Relaxed structures from a DFT study of Ni substituting for Al at the coincidence interface of NiAl(110) with bcc Ta(110)

They can include metastable forms and reference structures, such as a clean host or a free molecule. Learned potentials proposed many of the starting structures, and made any amorphous part.

A slab (Al47Ni49Ta36), relaxed in r2SCAN with the first 21 atoms held:
132
Lattice="8.5906 0 0 2.8635 8.0993 0 0 0 36.48" pbc="T T F"
Ta 1.503 1.775 13.38
Ta 4.367 1.775 13.38
Ta 7.23 1.775 13.38
Ta 3.086 4.408 13.448
Ta 5.95 4.408 13.448
Ta 8.814 4.408 13.448
Ta 4.67 7.041 13.38
Ta 7.533 7.041 13.38
Ta 10.397 7.041 13.38
Ni 1.654 0.359 15.676
Ni 4.518 0.359 15.676
Ni 7.381 0.359 15.676
Al 3.048 2.416 15.734
Al 5.911 2.416 15.734
Al 8.775 2.416 15.734
Ni 1.654 4.408 15.704
Ni 4.518 4.408 15.704
Ni 7.382 4.408 15.704
Al 3.125 6.4 15.734
Al 5.989 6.4 15.734
Al 8.852 6.4 15.734
Ni 10.724 7.11 4.793
Ta 6.004 0.324 6.444
Ta 3.986 5.798 6.438
Ta 0.265 0.408 6.517
Ta 3.119 0.36 6.483
Ta 2.139 3.022 6.492
Ta 4.994 3.047 6.486
Ta 7.847 3.069 6.492
Ta 9.727 5.713 6.513
Ta 6.872 5.761 6.479
Ta 4.061 1.702 8.733
Ta 6.916 1.703 8.733
Ta 3.084 4.406 8.716
Ta 5.941 4.41 8.717
Ta 4.977 7.112 8.727
Ta 7.847 7.105 8.726
Ta 1.207 1.719 8.779
Ta 8.796 4.391 8.762
Ta 10.708 7.109 8.759
Ta 5.027 3.078 11.039
Ta 4.002 5.739 11.044
Ta 6.865 5.739 11.045
Ta 0.225 0.354 11.104
Ta 3.088 0.355 11.095
Ta 5.953 0.355 11.094
Ta 2.166 3.083 11.054
Ta 7.89 3.073 11.053
Ta 9.728 5.739 11.052
Al 0.223 0.359 17.73
Al 3.086 0.359 17.73
Al 5.95 0.359 17.73
Ni 1.645 2.361 17.747
Ni 4.509 2.36 17.748
Ni 7.371 2.36 17.745
Al 3.086 4.408 17.748
Al 5.95 4.408 17.748
Al 8.814 4.408 17.748
Ni 4.529 6.456 17.745
Ni 7.391 6.456 17.748
Ni 10.255 6.455 17.748
Ni 1.655 0.36 19.77
Ni 4.518 0.359 19.771
Ni 7.381 0.358 19.77
Al 3.084 2.384 19.771
Al 5.948 2.384 19.772
Al 8.81 2.384 19.77
Ni 1.655 4.409 19.773
Ni 4.519 4.409 19.771
Ni 7.38 4.409 19.771
Al 3.09 6.433 19.77
Al 5.952 6.434 19.772
Al 8.816 6.433 19.771
Al 0.223 0.359 21.798
Al 3.084 0.36 21.8
Al 5.952 0.359 21.8
Ni 1.653 2.382 21.791
Ni 4.518 2.376 21.793
Ni 7.382 2.38 21.795
Al 3.088 4.408 21.795
Al 5.95 4.409 21.796
Al 8.812 4.41 21.795
Ni 4.518 6.438 21.796
Ni 7.382 6.441 21.793
Ni 10.247 6.436 21.791
Ni 1.647 0.358 23.83
Ni 4.518 0.359 23.824
Ni 7.39 0.36 23.83
Al 3.08 2.381 23.821
Al 5.957 2.384 23.823
Al 8.812 2.386 23.823
Ni 1.655 4.409 23.816
Ni 4.516 4.402 23.817
Ni 7.384 4.415 23.818
Al 3.087 6.432 23.823
Al 5.943 6.434 23.823
Al 8.82 6.437 23.821
Ni 4.519 2.369 25.837
Al 3.087 4.404 25.834
Al 5.95 4.409 25.828
Al 8.813 4.415 25.834
Ni 7.381 6.449 25.837
Al 0.223 0.359 25.868
Al 3.065 0.359 25.852
Al 5.971 0.36 25.852
Ni 1.638 2.381 25.864
Ni 7.399 2.389 25.874
Ni 4.501 6.429 25.874
Ni 10.262 6.437 25.863
Ni 4.518 0.36 27.823
Al 3.095 2.387 27.847
Ni 1.655 4.409 27.824
Ni 4.52 4.411 27.834
Ni 7.38 4.408 27.834
Al 8.805 6.431 27.847
Ni 1.64 0.356 27.906
Ni 7.397 0.363 27.906
Al 5.938 2.386 27.85
Al 8.818 2.369 27.924
Al 3.082 6.449 27.924
Al 5.961 6.433 27.85
Ni 1.759 2.421 29.767
Ni 4.515 2.391 29.777
Ni 7.284 2.409 29.766
Ni 4.616 6.41 29.766
Ni 7.385 6.428 29.777
Ni 10.141 6.397 29.767
Al 3.107 0.362 29.948
Al 5.93 0.357 29.948
Al 3.093 4.431 29.95
Al 5.95 4.41 29.974
Al 8.807 4.388 29.95
